Relaxed point defects in Sr2GeO4 (I4/mmm)

Each is one defect in a periodic cell, named by the atoms that it adds and removes. Nearby atoms may have rearranged, and its site needn't be the most stable one. Unless it was free, the lattice is the bulk crystal's, which may come from another functional.

One interstitial Cl atom (ClGe9O36Sr18, charge -1), loosely relaxed in r2SCAN:
64
Lattice="-5.7525 -5.7525 -6.1741 -5.7525 5.7525 -6.1741 5.7525 -5.7525 -6.1741" pbc="T T T"
O -5.739 -5.718 -16.62
O -3.8 -7.66 -14.256
O -3.751 -3.835 -14.231
Sr -5.739 -5.719 -14.129
Sr -1.916 -5.718 -14.109
Sr -5.739 -1.952 -14.129
Sr -1.916 -1.953 -14.11
O -5.78 -3.836 -12.499
O -1.917 -7.712 -12.375
O -0.041 -9.588 -12.326
O -3.821 -5.767 -12.335
O -0.012 -5.767 -12.335
Ge -3.852 -3.836 -12.3
Ge 0.018 -3.836 -12.301
O -3.821 -1.905 -12.334
O -0.013 -1.904 -12.336
Ge -3.837 -0.003 -12.35
O -1.918 -3.836 -12.214
O -7.671 -1.947 -12.204
Sr -1.916 -6.017 -10.574
Sr -9.555 -1.905 -10.572
Sr -5.787 -1.906 -10.574
Sr -1.915 -1.654 -10.574
O -4.249 -3.837 -10.493
O 0.411 -3.834 -10.492
O -7.671 0.081 -10.469
O 0.012 -7.707 -10.446
O -3.846 0.033 -10.445
Cl -1.922 -3.837 -9.262
O 1.952 -5.766 -8.081
O -5.787 -1.908 -8.082
O -5.834 1.916 -8.057
O -1.92 1.916 -8.113
O -1.915 -6.167 -8.035
Sr -4.102 -3.836 -7.954
Sr 0.267 -3.836 -7.953
Sr 3.833 -3.837 -7.964
O -1.914 -1.505 -8.035
Sr -3.847 0.032 -7.955
Sr -3.847 3.801 -7.955
O -1.915 -3.836 -6.311
O -3.807 1.916 -6.323
Ge -1.917 -5.772 -6.226
O -3.849 -5.739 -6.195
O 0.014 -5.74 -6.191
O 3.835 -5.712 -6.201
O 1.958 -3.836 -6.151
Ge -5.749 -1.915 -6.177
O -3.848 -1.933 -6.194
Ge -1.917 -1.901 -6.227
O 0.015 -1.931 -6.191
Ge 1.915 -1.916 -6.176
Ge -1.917 1.916 -6.177
O -1.919 0.027 -6.029
Sr -3.798 -3.836 -4.418
Sr -0.035 -3.835 -4.416
Sr 3.834 -3.836 -4.388
Sr -3.804 -0.014 -4.398
Sr -0.034 -0.014 -4.399
O -1.918 -2 -4.295
O 1.907 -1.952 -4.271
O -1.918 1.916 -4.241
O -0.035 -0.011 -1.908
Ge 0.003 -0.004 -0.003

One interstitial Cl atom (ClGe9O36Sr18, charge +1), loosely relaxed in r2SCAN:
64
Lattice="-5.7525 -5.7525 -6.1741 -5.7525 5.7525 -6.1741 5.7525 -5.7525 -6.1741" pbc="T T T"
O -5.754 -5.698 -16.614
O -3.825 -3.893 -14.212
Sr -2.056 -5.709 -14.082
Sr -5.758 -1.96 -14.066
Sr -1.897 -1.983 -14.09
O -5.755 -3.925 -12.372
O -3.813 -1.969 -12.35
O -9.611 -0.039 -12.363
O -1.901 -0.043 -12.362
O -1.882 -7.701 -12.264
O 0.001 -5.855 -12.282
O -3.851 -5.807 -12.277
Ge -3.827 -3.897 -12.314
O -1.916 -3.893 -12.284
Ge -0.001 -3.873 -12.286
O -7.698 -1.967 -12.349
Ge -7.689 -0.042 -12.306
O -5.755 -0.034 -12.288
Ge -3.821 -0.042 -12.307
Ge -0.004 -0.045 -12.337
O -0.002 -1.952 -12.247
Ge -0.003 -7.694 -11.997
Sr -5.757 -2.012 -10.834
Sr -1.959 -5.765 -10.505
Sr -1.926 -1.947 -10.526
O -3.847 -3.866 -10.416
O -0.003 -3.91 -10.392
O -7.805 -0.02 -10.447
O -3.708 -0.023 -10.447
O -0.003 -7.767 -10.223
O -5.755 -0.714 -8.883
Cl -5.757 -2.183 -8.181
O -1.896 -5.793 -8.036
O 1.886 -5.796 -8.036
O -1.942 -1.96 -8.016
O 1.938 -1.961 -8.015
O -5.756 1.93 -7.991
O -1.93 1.856 -8.039
Sr -3.667 -4.001 -7.932
Sr 3.659 -4.008 -7.932
Sr -0.003 -3.873 -7.901
Sr -0.002 -0.06 -7.919
Sr -3.699 0.047 -7.908
Sr -3.858 3.765 -7.916
O -5.76 -3.796 -6.279
O -1.909 -3.874 -6.134
O 1.906 -3.873 -6.134
O -3.875 -1.955 -6.092
Ge -1.912 -1.967 -6.107
O -0.002 -1.972 -6.121
Ge 1.908 -1.967 -6.105
O -1.908 -0.055 -6.102
O -3.84 1.862 -6.109
Ge -1.93 1.857 -6.141
Sr -3.83 3.802 -4.351
Sr -3.806 -3.912 -4.34
Sr -0.002 -3.937 -4.311
Sr 3.8 -3.914 -4.341
Sr 0.001 -0.052 -4.343
Sr -3.801 -0.013 -4.331
O -1.926 -1.973 -4.214
O 1.921 -1.974 -4.213
O -1.909 1.881 -4.242
O -0.001 -0.06 -1.88

One interstitial Cl atom (ClGe9O36Sr18, atomic moments summing to 0.9 μB), loosely relaxed in r2SCAN:
64
Lattice="-5.7525 -5.7525 -6.1741 -5.7525 5.7525 -6.1741 5.7525 -5.7525 -6.1741" pbc="T T T"
O -3.845 -3.923 -14.207
Sr -2.034 -5.794 -14.103
Sr -5.755 -1.981 -14.065
Sr -1.901 -1.989 -14.087
O -7.685 -1.987 -12.374
O -3.825 -1.987 -12.375
O -9.623 -0.063 -12.389
O -1.887 -0.063 -12.389
O -1.88 -7.739 -12.274
O -0.003 -5.854 -12.293
O -3.861 -5.823 -12.27
O -5.755 -3.898 -12.311
Ge -3.831 -3.907 -12.305
O -1.915 -3.912 -12.299
Ge -0.002 -3.889 -12.281
Ge -7.709 -0.059 -12.321
Ge -3.801 -0.059 -12.321
Ge -0.002 -0.058 -12.302
O -5.755 -0.01 -12.31
O -0.003 -9.62 -12.189
O -0.002 -1.965 -12.23
Ge -0.003 -7.733 -12.037
Sr -5.755 -1.868 -10.78
Sr -1.944 -5.788 -10.52
Sr -1.917 -1.98 -10.526
O -7.877 -0.121 -10.484
O -3.633 -0.121 -10.484
O -3.816 -3.889 -10.413
O -0.002 -3.933 -10.388
O -0.003 -0.057 -10.386
O -0.002 -7.692 -10.238
O -5.756 0.197 -8.996
Cl -5.755 -2.253 -8.237
O -1.899 -5.799 -8.045
O 1.894 -5.799 -8.045
O -1.935 -1.997 -8.014
O 1.93 -1.998 -8.014
O -1.913 1.829 -8.033
O -5.755 2.097 -7.971
Sr -3.71 -4.01 -7.923
Sr 3.704 -4.01 -7.923
Sr -0.002 -3.885 -7.904
Sr -0.002 -0.066 -7.903
Sr -3.725 -0.041 -7.928
Sr -3.856 3.764 -7.914
O -1.926 -3.891 -6.118
O 1.921 -3.891 -6.118
O -3.878 -1.987 -6.1
Ge -1.918 -1.977 -6.112
O -0.003 -1.963 -6.146
Ge 1.913 -1.977 -6.112
O -1.897 -0.07 -6.095
O -3.842 1.84 -6.125
Ge -1.926 1.846 -6.131
Sr -0.002 -3.848 -4.351
Sr -3.84 3.773 -4.351
Sr -3.816 -3.947 -4.327
Sr 3.81 -3.946 -4.327
Sr -3.813 -0.035 -4.345
Sr -0.002 -0.031 -4.333
O -1.936 -1.979 -4.219
O 1.931 -1.979 -4.219
O -1.941 1.863 -4.238
O -0.002 -0.038 -1.865
